Relaxed structures from a DFT study of the reaction B-N + NH3 → B-NH2 + H-N of one molecule with one B-N bond in amorphous sp²-bonded BN

They can include metastable forms, forms that only their symmetry keeps from distorting, and reference structures, such as a clean host or a free molecule. Many lattices were held, and may come from another functional. Learned potentials proposed many of the starting structures, and made any amorphous part.

A cell of the film with the gas or its products, at a minimum along the reaction's path (66 B, 3 H and 67 N atoms), relaxed in r2SCAN+rVV10:
136
Lattice="10.9926 0.2315 -0.1493 0.2331 10.9581 -0.2662 -0.1488 -0.2657 10.8609" pbc="T T T"
N 8.941 0.751 -0.133
N 10.668 7.429 -0.036
B 9.316 7.888 0.014
B 8.055 1.841 0.163
N 8.069 7.124 0.164
B 11.094 6.023 0.281
B 8.867 10.486 0.318
B 2.97 3.241 0.729
B 5.174 8.599 0.688
N 3.758 8.823 0.666
B 3.004 0.826 0.802
N 3.848 2.059 0.819
N 7.768 4.606 0.762
B 7.985 6.019 1.099
N 7.83 2.169 1.524
N 3.209 4.334 1.628
B 6.696 10.48 1.631
N 8.147 10.693 1.602
B 4.984 2 1.735
N 0.832 5.569 1.681
B 3.091 9.579 1.712
B 7.871 3.559 1.819
B 2.295 5.446 1.847
N 6.076 9.118 1.753
N 5.529 0.629 1.942
N 3.09 0.039 2.01
N 2.847 6.634 2.427
B 8.084 1.096 2.473
B 4.414 4.265 2.478
N 8.344 6.263 2.491
B 4.278 0.451 2.735
N 2.243 9.026 2.694
N 5.087 3 2.797
B 1.908 7.662 2.816
B 4.193 6.692 2.896
B 9.069 5.1 3.012
N 4.93 5.472 3.015
B 0.283 6.043 3.03
B 6.077 8.486 3.04
N 8.425 3.839 3.103
N 10.392 5.293 3.471
N 4.792 7.88 3.473
B 7.582 6.826 3.569
N 0.771 7.257 3.633
N 8.507 1.409 3.829
B 8.974 2.803 3.936
N 7.285 8.274 3.866
B 2.229 9.68 3.98
N 4.422 1.047 4.059
B 5.06 2.359 4.165
B 5.509 5.525 4.369
N 3.591 9.915 4.509
N 6.845 5.885 4.565
B 4.147 8.511 4.604
N 0.991 9.548 4.732
B 4.599 10.915 4.694
B 10.403 4.66 4.771
B 0.513 8.181 4.773
N 9.997 3.235 4.876
B 8.889 0.672 5.064
B 7.669 8.182 5.267
N 10.299 0.851 5.522
N 5.367 2.943 5.486
N 4.547 5.32 5.496
N 8.616 7.065 5.517
B 10.676 2.255 5.69
B 7.74 5.883 5.664
B 0.63 10.644 5.655
N 5.647 10.811 5.716
B 9.987 6.9 5.796
N 4.039 7.821 5.839
N 8.257 10.964 5.766
N 10.439 5.503 5.92
N 10.939 7.993 5.902
B 6.946 10.252 5.876
B 4.486 3.997 6.036
B 3.865 6.386 6.17
N 7.054 8.868 6.37
N 8.083 4.984 6.715
B 5.791 2.325 6.776
N 0.749 2.42 6.757
B 9.515 4.825 6.831
N 1.351 -0.015 6.955
B 4.388 8.652 6.97
B 4.562 0.133 7.187
N 3.621 3.694 7.179
B 2.452 9.865 7.196
B 8.783 10.918 7.157
N 2.962 6.119 7.297
B 0.557 8.051 7.318
N 3.901 10.012 7.296
B 1.501 1.344 7.375
N 1.938 8.53 7.429
N 4.748 1.522 7.545
N 6.928 2.823 7.575
B 0.537 3.587 7.644
B 2.748 4.719 7.729
B 6.642 8.224 7.653
B 3.597 2.358 7.795
N 10.134 4.041 7.837
B 7.61 4.11 7.763
N 5.263 7.971 7.923
N 9.078 9.688 7.884
B 2.659 7.381 8.02
N 8.715 1.101 8.312
N 2.452 1.695 8.426
N 1.513 4.318 8.433
N 10.865 8.159 8.491
B 10.404 9.593 8.458
B 7.668 2.051 8.604
N 7.485 7.937 8.783
B 8.515 8.886 8.969
N 8.18 4.531 9.107
B 9.678 4.546 9.105
H 5.215 4.962 9.061
N 10.985 10.745 9.063
B 4.723 7.671 9.224
N 3.278 7.57 9.319
B 9.464 0.517 9.473
B 2.056 1.662 9.792
B 1.096 3.967 9.799
N 4.652 4.563 9.812
N 7.435 2.429 9.988
H 5.014 3.618 9.964
B 1.184 10.264 10.05
N 10.744 4.73 10.113
B 6.978 7.427 10.092
B 0.295 7.885 10.055
B 7.651 3.833 10.266
N 5.577 7.638 10.391
B 2.735 8.3 10.437
N 8.975 9.013 10.402
N 1.856 2.948 10.531
N 1.358 8.851 10.463
N 1.887 0.403 10.596
H 4.853 5.104 10.653

A cell of the film with the gas or its products, at a minimum along the reaction's path (66 B, 3 H and 67 N atoms), relaxed in r2SCAN+rVV10:
136
Lattice="10.9926 0.2315 -0.1493 0.2331 10.9581 -0.2662 -0.1488 -0.2657 10.8609" pbc="T T T"
N 8.977 0.789 -0.12
N 10.664 7.435 -0.045
B 9.316 7.905 0.01
B 8.068 1.881 0.153
N 8.066 7.146 0.163
B 11.079 6.024 0.276
B 8.884 10.522 0.315
B 2.979 3.271 0.728
B 5.173 8.61 0.686
N 3.761 8.858 0.657
B 3.007 0.858 0.804
N 3.86 2.091 0.815
N 7.711 4.64 0.777
B 7.971 6.028 1.102
N 7.833 2.202 1.521
N 3.238 4.383 1.594
B 6.7 10.504 1.628
N 8.145 10.727 1.593
B 4.991 2.022 1.749
N 0.845 5.591 1.67
N 6.084 9.133 1.741
B 3.096 9.613 1.708
B 7.879 3.599 1.803
B 2.306 5.487 1.825
N 3.093 0.073 2.011
N 5.528 0.652 1.962
N 2.857 6.671 2.409
B 8.086 1.132 2.466
B 4.42 4.298 2.481
N 8.371 6.295 2.492
B 4.276 0.477 2.749
N 2.254 9.059 2.694
N 5.077 3.027 2.808
B 1.917 7.694 2.809
B 4.196 6.723 2.9
B 9.092 5.125 3.005
N 4.918 5.498 3.038
B 0.299 6.065 3.025
B 6.086 8.508 3.036
N 8.451 3.866 3.091
N 10.414 5.319 3.474
N 4.796 7.911 3.473
B 7.592 6.844 3.56
N 0.786 7.282 3.626
N 8.511 1.436 3.827
B 8.989 2.829 3.925
N 7.289 8.293 3.867
B 2.238 9.707 3.982
N 4.408 1.082 4.072
B 5.044 2.393 4.178
B 5.513 5.549 4.383
N 3.603 9.941 4.513
N 6.848 5.907 4.562
B 4.155 8.537 4.604
N 1 9.569 4.732
B 10.416 4.684 4.774
B 0.521 8.202 4.768
N 10.011 3.258 4.87
B 4.37 -0.01 4.971
B 8.89 0.696 5.061
B 7.665 8.201 5.272
N 10.302 0.873 5.521
N 5.341 2.967 5.506
N 4.553 5.345 5.52
N 8.617 7.088 5.531
B 10.677 2.279 5.689
B 7.747 5.9 5.66
B 0.633 10.669 5.651
N 5.656 10.862 5.726
B 9.99 6.918 5.802
N 4.033 7.844 5.838
N 10.444 5.52 5.93
N 10.948 8.01 5.896
B 6.95 10.278 5.881
N 8.03 0.02 6.031
B 4.502 4.031 6.075
B 3.859 6.414 6.174
N 7.033 8.889 6.372
N 8.086 4.982 6.689
B 5.789 2.326 6.78
N 0.745 2.445 6.765
B 9.514 4.836 6.834
N 1.36 0.012 6.948
B 4.382 8.667 6.974
B 4.563 0.154 7.197
B 2.455 9.891 7.196
B 8.789 10.934 7.162
N 3.655 3.744 7.262
N 2.935 6.145 7.29
B 0.558 8.072 7.314
N 3.907 10.031 7.301
B 1.498 1.369 7.376
N 1.94 8.56 7.433
N 4.736 1.543 7.559
N 6.927 2.822 7.56
B 0.511 3.606 7.657
B 7.614 4.114 7.742
B 2.712 4.753 7.722
B 6.628 8.251 7.662
B 3.595 2.377 7.823
N 10.11 4.049 7.849
N 5.247 7.978 7.931
N 9.085 9.694 7.874
B 2.641 7.404 8.023
N 8.718 1.113 8.317
N 2.441 1.718 8.434
N 1.487 4.352 8.441
N 10.872 8.171 8.486
B 10.408 9.608 8.455
B 7.652 2.054 8.624
N 7.467 7.988 8.799
H 5.359 4.238 8.985
B 8.517 8.919 8.973
N 8.127 4.522 9.096
B 9.606 4.516 9.129
N 10.993 10.763 9.055
B 4.708 7.664 9.227
N 3.259 7.556 9.33
B 9.479 0.55 9.476
B 2.047 1.686 9.797
B 1.059 3.986 9.808
N 7.396 2.414 9.985
N 5.664 4.313 9.962
N 10.703 4.712 10.131
B 6.976 7.449 10.099
B 0.29 7.899 10.052
B 1.181 10.285 10.052
B 7.283 3.919 10.213
H 5.417 5.246 10.313
N 5.56 7.606 10.398
B 2.728 8.315 10.441
N 8.991 9.038 10.402
N 1.873 2.988 10.527
H 5.106 3.627 10.48
N 1.355 8.87 10.466
N 1.88 0.433 10.605

A cell of the film with the gas or its products, at a minimum along the reaction's path (66 B, 3 H and 67 N atoms), relaxed in r2SCAN+rVV10:
136
Lattice="10.9926 0.2315 -0.1493 0.2331 10.9581 -0.2662 -0.1488 -0.2657 10.8609" pbc="T T T"
N 10.683 7.478 -0.045
B 9.331 7.927 0.005
B 8.066 1.876 0.151
N 8.088 7.158 0.155
B 3.301 3.518 0.309
B 11.1 6.063 0.259
B 8.889 10.521 0.308
N 4.039 2.064 0.595
N 3.789 8.942 0.635
N 7.774 4.639 0.746
B 5.193 8.64 0.675
B 3 0.893 0.807
B 7.999 6.052 1.089
N 7.823 2.199 1.514
N 3.224 4.331 1.59
N 0.848 5.603 1.647
B 6.738 10.477 1.633
N 8.178 10.719 1.599
B 5.105 2.002 1.722
N 6.104 9.13 1.747
B 3.114 9.668 1.704
B 7.89 3.595 1.801
B 2.32 5.435 1.812
N 5.572 0.633 1.936
N 3.112 0.156 2.029
N 2.88 6.648 2.381
B 8.102 1.126 2.465
B 4.376 4.263 2.458
N 8.362 6.294 2.479
N 2.299 9.067 2.68
B 4.325 0.486 2.752
N 5.016 2.957 2.785
B 1.961 7.689 2.784
B 4.215 6.682 2.877
B 9.098 5.135 2.994
N 4.923 5.444 3.031
B 0.32 6.074 2.999
B 6.097 8.493 3.033
N 8.453 3.871 3.079
N 10.42 5.332 3.453
N 4.821 7.871 3.463
B 7.6 6.851 3.562
N 0.822 7.286 3.607
N 8.523 1.44 3.817
B 8.997 2.833 3.916
N 7.304 8.302 3.861
B 2.284 9.698 3.983
N 4.498 1.022 4.087
B 5.061 2.353 4.191
B 5.517 5.534 4.371
N 3.648 9.918 4.513
N 6.853 5.914 4.55
B 4.19 8.509 4.597
N 1.038 9.568 4.725
B 4.653 10.915 4.739
N 10.022 3.261 4.849
B 10.426 4.688 4.751
B 0.556 8.2 4.754
B 8.912 0.695 5.049
B 7.689 8.21 5.26
N 10.325 0.872 5.493
N 5.35 2.957 5.492
N 4.566 5.348 5.508
N 8.634 7.09 5.5
B 7.748 5.913 5.648
B 0.658 10.669 5.639
B 10.699 2.279 5.664
B 10.006 6.921 5.778
N 4.073 7.849 5.843
N 5.677 10.867 5.787
N 10.443 5.522 5.906
N 10.968 8.01 5.881
B 6.97 10.282 5.899
N 8.051 0.028 6.021
B 4.472 4.023 6.037
B 3.892 6.418 6.176
N 7.073 8.892 6.366
N 0.757 2.447 6.74
N 8.081 5.009 6.695
B 5.777 2.348 6.796
B 9.511 4.841 6.81
N 1.364 0.017 6.949
B 4.398 8.692 6.976
B 8.807 10.951 7.147
B 4.564 0.188 7.236
N 3.592 3.732 7.159
B 2.462 9.901 7.2
N 2.967 6.159 7.288
B 0.574 8.079 7.302
N 3.907 10.05 7.314
B 1.511 1.379 7.373
N 1.956 8.562 7.425
N 4.736 1.575 7.594
N 6.934 2.845 7.56
B 0.526 3.617 7.621
B 7.596 4.143 7.746
B 2.712 4.758 7.676
B 6.651 8.254 7.651
N 10.118 4.052 7.819
B 3.594 2.438 7.875
N 5.271 8.012 7.929
N 9.098 9.724 7.88
B 2.667 7.412 8.02
N 8.731 1.136 8.302
N 2.43 1.735 8.444
N 1.487 4.378 8.395
N 10.886 8.201 8.481
B 10.425 9.633 8.455
B 7.679 2.084 8.589
N 7.495 7.974 8.781
B 8.529 8.921 8.961
N 8.16 4.571 9.086
B 9.663 4.59 9.081
N 11.001 10.789 9.065
B 4.733 7.687 9.225
N 3.282 7.583 9.329
B 9.478 0.558 9.465
B 1.974 1.742 9.802
B 1.065 3.998 9.768
H 3.929 4.831 9.934
N 7.441 2.459 9.976
B 0.311 7.926 10.047
N 4.115 3.84 10.11
N 10.719 4.791 10.077
B 6.989 7.451 10.087
B 1.191 10.313 10.064
B 7.658 3.866 10.248
H 5.094 3.812 10.404
N 5.585 7.648 10.392
B 2.753 8.359 10.429
N 8.988 9.052 10.393
N 1.773 2.993 10.532
N 1.374 8.898 10.459
N 1.888 0.462 10.621
H 4.348 1.573 10.558
N 8.805 0.525 10.722

A cell of the film after the reaction (66 B, 3 H and 67 N atoms), relaxed in r2SCAN+rVV10:
136
Lattice="10.9926 0.2315 -0.1493 0.2331 10.9581 -0.2662 -0.1488 -0.2657 10.8609" pbc="T T T"
N 8.944 0.782 -0.123
N 10.656 7.44 -0.063
B 9.309 7.902 -0.024
N 8.06 7.137 0.111
B 8.026 1.853 0.15
B 3.296 3.438 0.215
B 11.086 6.028 0.244
B 8.875 10.506 0.315
N 4.005 2.006 0.617
N 3.787 8.969 0.637
N 7.747 4.619 0.721
B 5.185 8.635 0.67
B 2.933 0.876 0.879
B 7.964 6.037 1.056
N 3.395 4.439 1.339
N 7.79 2.19 1.516
N 0.918 5.609 1.605
N 8.158 10.718 1.606
B 2.404 5.479 1.685
N 6.118 9.107 1.732
B 3.147 9.664 1.747
B 6.723 10.467 1.655
B 5.075 1.977 1.751
B 7.887 3.588 1.788
N 5.539 0.612 2.017
N 3.076 0.158 2.101
N 2.939 6.655 2.343
B 4.445 4.301 2.35
B 8.105 1.127 2.47
N 8.312 6.292 2.455
B 4.289 0.486 2.835
N 4.983 2.982 2.762
B 2.042 7.679 2.818
N 2.431 9.043 2.776
B 4.262 6.684 2.869
N 8.49 3.874 3.047
B 9.101 5.157 2.961
N 4.953 5.441 3.023
B 0.375 6.083 2.968
B 6.121 8.49 3.024
N 10.425 5.383 3.412
N 4.868 7.857 3.478
B 7.568 6.848 3.553
N 0.887 7.287 3.609
N 8.576 1.45 3.804
B 9.051 2.847 3.89
N 7.318 8.306 3.872
N 4.449 1.112 4.137
B 2.42 9.709 4.059
B 5 2.443 4.203
B 5.507 5.531 4.391
N 3.83 9.96 4.547
N 6.848 5.929 4.568
B 4.279 8.52 4.613
B 10.433 4.736 4.724
N 10.079 3.289 4.817
B 0.617 8.215 4.756
N 1.154 9.579 4.769
B 8.977 0.714 5.043
B 4.491 0.102 5.098
B 7.642 8.261 5.284
N 10.393 0.901 5.48
N 5.256 2.971 5.529
N 4.532 5.367 5.518
N 8.579 7.16 5.629
B 0.734 10.708 5.645
B 10.763 2.318 5.651
B 7.724 5.941 5.688
B 9.97 6.973 5.802
N 4.048 7.868 5.837
N 10.395 5.562 5.88
N 10.976 8.043 5.867
B 6.989 10.407 5.942
N 8.114 0.037 6.008
B 4.44 4.049 6.109
N 5.564 0.297 6.189
B 3.844 6.443 6.163
N 6.932 8.997 6.337
B 5.708 2.123 6.726
N 0.807 2.501 6.743
N 8.056 4.965 6.67
B 9.487 4.841 6.786
N 1.429 0.081 6.954
B 4.391 8.7 6.975
B 8.85 10.94 7.145
B 2.496 9.949 7.209
N 3.585 3.825 7.258
N 2.89 6.219 7.262
B 0.584 8.11 7.292
N 3.954 10.068 7.316
B 4.537 0.3 7.379
B 1.567 1.44 7.404
N 1.957 8.626 7.441
N 6.942 2.737 7.497
B 0.535 3.65 7.638
N 4.652 1.651 7.745
B 7.562 4.039 7.686
B 2.671 4.829 7.689
B 6.586 8.308 7.653
N 10.12 4.075 7.796
N 9.106 9.689 7.848
N 5.23 7.983 7.93
B 2.634 7.452 8.026
N 8.757 1.109 8.32
B 3.634 2.643 8.258
N 2.377 1.782 8.546
N 1.469 4.42 8.458
N 10.898 8.177 8.473
B 10.422 9.603 8.457
B 7.671 2.039 8.563
N 7.449 8.026 8.768
B 8.512 8.935 8.95
N 8.134 4.49 9.051
B 9.624 4.55 9.064
N 10.983 10.753 9.09
B 4.693 7.667 9.227
N 3.245 7.577 9.346
B 9.481 0.547 9.49
H 4.075 4.452 9.525
N 4.073 3.451 9.731
B 1.028 3.987 9.811
B 1.875 1.713 9.867
H 5.065 3.237 9.902
N 7.38 2.41 9.96
B 0.301 7.893 10.047
N 10.66 4.734 10.102
B 6.958 7.456 10.065
B 1.148 10.278 10.116
B 7.623 3.823 10.224
N 5.554 7.632 10.386
N 8.975 9.04 10.388
B 2.732 8.355 10.452
N 1.346 8.864 10.5
H 4.3 1.383 10.619
N 1.721 2.981 10.608
N 1.811 0.442 10.701
